Relaxed structures: Fm-3m BaTe(100) on Cmcm NaAlF4(010)

3 cells of BaTe(100) on 4 of NaAlF4(010), with [001] along [100]; the film is strained by +2.7% and −1.0% in the plane and +0.0% along its normal. The learned potential PET-MAD placed the film on the substrate, for up to three pairs of terminations. DFT then relaxed up to 6 Å on each side of the interface, with the rest of the substrate held and the rest of the film rigid, and the same atoms of each slab alone.

The interface (24 Al, 18 Ba, 96 F, 24 Na and 18 Te atoms), relaxed in r2SCAN+rVV10:
180
Lattice="-7.2127 0 0 -3.6063 -10.4296 0 0 0 53.76" pbc="T T F"
Na -9.018 -6.513 6.847
Na -5.412 -6.513 6.847
Na -5.412 -1.298 6.847
Na -1.806 -1.298 6.847
F -7.214 -10.393 6.855
F -3.608 -10.393 6.855
F -7.213 -7.847 6.865
F -3.607 -7.847 6.865
F -7.214 -5.179 6.855
F -3.608 -5.179 6.855
F -7.214 -2.632 6.865
F -3.607 -2.632 6.865
Al -7.213 -9.125 8.07
Al -3.607 -9.125 8.07
Al -7.213 -3.911 8.07
Al -3.607 -3.911 8.07
F -9.017 -9.128 8.164
F -5.41 -9.128 8.164
F -5.41 -3.913 8.164
F -1.804 -3.913 8.164
F -7.215 -7.828 9.376
F -3.609 -7.828 9.376
F -7.213 -5.219 9.368
F -3.607 -5.219 9.368
F -7.215 -2.613 9.376
F -3.609 -2.613 9.376
F -7.213 -0.004 9.368
F -3.607 -0.004 9.368
F -9.016 -6.518 10.578
Al -7.212 -6.519 10.643
F -5.409 -6.518 10.578
Al -3.606 -6.519 10.643
Al -7.212 -1.304 10.643
F -5.409 -1.303 10.578
Al -3.606 -1.304 10.643
F -1.803 -1.303 10.578
F -7.213 -7.764 11.906
F -3.606 -7.764 11.906
F -7.213 -5.274 11.906
F -3.606 -5.274 11.906
F -7.213 -2.549 11.906
F -3.606 -2.549 11.906
F -7.213 -0.059 11.906
F -3.606 -0.059 11.906
Na -9.016 -9.126 12.26
Na -5.41 -9.126 12.26
Na -5.41 -3.911 12.26
Na -1.803 -3.911 12.26
Na -7.213 -6.518 13.874
Na -3.606 -6.518 13.874
Na -7.213 -1.304 13.874
Na -3.606 -1.304 13.874
F -9.016 -10.371 14.228
F -5.41 -10.371 14.228
F -9.016 -7.881 14.228
F -5.41 -7.881 14.228
F -5.41 -5.156 14.228
F -1.803 -5.156 14.228
F -5.41 -2.666 14.228
F -1.803 -2.666 14.228
Al -9.016 -9.126 15.492
Al -5.41 -9.126 15.492
Al -5.41 -3.911 15.492
Al -1.803 -3.911 15.492
F -7.213 -9.126 15.555
F -3.606 -9.126 15.555
F -7.213 -3.911 15.555
F -3.606 -3.911 15.555
F -9.016 -7.822 16.758
F -5.41 -7.822 16.758
F -5.41 -5.215 16.758
F -1.803 -5.215 16.758
F -5.41 -2.607 16.758
F -1.803 -2.607 16.758
F -5.41 0 16.758
F -1.803 0 16.758
Al -9.016 -6.518 18.025
F -7.213 -6.518 17.962
Al -5.41 -6.518 18.025
F -3.606 -6.518 17.962
F -7.213 -1.304 17.962
Al -5.41 -1.304 18.025
F -3.606 -1.304 17.962
Al -1.803 -1.304 18.025
F -9.016 -7.764 19.289
F -5.41 -7.764 19.289
F -9.016 -5.274 19.289
F -5.41 -5.274 19.289
F -5.41 -2.549 19.289
F -1.803 -2.549 19.289
F -5.41 -0.059 19.289
F -1.803 -0.059 19.289
Na -7.213 -9.126 19.642
Na -3.606 -9.126 19.642
Na -7.213 -3.911 19.642
Na -3.606 -3.911 19.642
Na -9.016 -6.518 21.257
Na -5.41 -6.518 21.257
Na -5.41 -1.304 21.257
Na -1.803 -1.304 21.257
F -7.213 -10.371 21.611
F -3.606 -10.371 21.611
F -7.213 -7.881 21.611
F -3.606 -7.881 21.611
F -7.213 -5.156 21.611
F -3.606 -5.156 21.611
F -7.213 -2.666 21.611
F -3.606 -2.666 21.611
F -5.41 -3.91 22.779
F -9.016 -9.216 22.947
Al -7.212 -9.126 22.879
Al -3.606 -9.126 22.879
F -5.409 -9.035 22.943
Al -7.195 -3.911 22.866
Al -3.625 -3.911 22.865
F -1.803 -3.91 23.072
F -7.315 -7.803 24.134
F -3.499 -7.806 24.135
F -6.996 -5.21 24.143
F -3.823 -5.211 24.142
F -6.997 -2.614 24.144
F -3.822 -2.614 24.144
F -3.499 -0.018 24.135
F -0.108 -0.021 24.132
F -9.016 -6.178 25.225
F -1.802 -1.651 25.236
F -5.41 -6.825 25.444
F -5.408 -0.997 25.443
Al -7.248 -6.532 25.453
Al -3.571 -6.532 25.453
Al -7.246 -1.29 25.453
Al -3.571 -1.29 25.453
Na -5.409 -3.913 25.758
F -7.555 -7.779 26.638
F -3.263 -7.777 26.641
F -7.062 -5.246 26.619
F -3.757 -5.246 26.619
F -7.056 -2.575 26.62
F -3.762 -2.575 26.619
F -3.263 -0.046 26.641
F -0.343 -0.044 26.638
Na -9.015 -9.525 26.82
Na -5.409 -8.727 26.819
Na -1.804 -3.909 26.753
Ba -5.421 -3.904 29.48
Te -5.42 -7.427 29.64
Ba -9.027 -7.322 29.598
Ba -1.816 -0.487 29.601
Te -5.421 -0.383 29.642
Te -1.814 -3.905 29.733
Te -5.421 -3.904 33.016
Te -9.027 -7.377 33.071
Ba -5.421 -7.38 33.077
Ba -1.815 -3.905 33.124
Ba -5.422 -0.429 33.078
Te -1.815 -0.432 33.072
Ba -9.028 -7.381 36.581
Te -5.422 -7.381 36.581
Ba -5.422 -3.904 36.581
Te -1.815 -3.904 36.581
Te -5.421 -0.428 36.581
Ba -1.815 -0.428 36.581
Te -9.028 -7.381 40.092
Ba -5.422 -7.381 40.092
Te -5.422 -3.904 40.092
Ba -1.815 -3.904 40.092
Ba -5.421 -0.428 40.092
Te -1.815 -0.428 40.092
Ba -9.022 -7.378 43.609
Te -5.421 -7.376 43.585
Ba -5.416 -3.902 43.609
Te -1.815 -3.9 43.585
Te -5.421 -0.423 43.585
Ba -1.81 -0.425 43.609
Ba -5.417 -7.379 46.999
Ba -1.811 -3.903 46.999
Ba -5.417 -0.426 46.999
Te -9.022 -7.377 47.081
Te -5.416 -3.9 47.081
Te -1.81 -0.424 47.081

The strained slab of Fm-3m BaTe(100) alone (18 Ba and 18 Te atoms), relaxed in r2SCAN+rVV10:
36
Lattice="-7.2127 0 0 -3.6063 -10.4296 0 0 0 30.72" pbc="T T F"
Te -5.425 -7.377 6.613
Te -1.817 -3.901 6.613
Te -5.424 -0.424 6.613
Ba -9.032 -7.379 6.694
Ba -5.425 -3.903 6.694
Ba -1.819 -0.426 6.697
Te -9.033 -7.377 10.11
Ba -5.43 -7.378 10.088
Te -5.424 -3.9 10.111
Ba -1.816 -3.902 10.088
Ba -5.426 -0.427 10.087
Te -1.818 -0.424 10.112
Ba -9.032 -7.38 13.607
Te -5.425 -7.38 13.607
Ba -5.425 -3.904 13.607
Te -1.819 -3.904 13.607
Te -5.425 -0.427 13.607
Ba -1.819 -0.427 13.607
Te -9.032 -7.38 17.118
Ba -5.425 -7.38 17.118
Te -5.425 -3.904 17.118
Ba -1.819 -3.904 17.118
Ba -5.425 -0.427 17.118
Te -1.819 -0.427 17.118
Ba -9.026 -7.378 20.635
Te -5.425 -7.376 20.611
Ba -5.42 -3.901 20.635
Te -1.819 -3.899 20.611
Te -5.425 -0.423 20.611
Ba -1.813 -0.425 20.635
Ba -5.421 -7.378 24.025
Ba -1.815 -3.902 24.025
Ba -5.421 -0.425 24.025
Te -9.026 -7.376 24.107
Te -5.42 -3.9 24.107
Te -1.813 -0.423 24.107
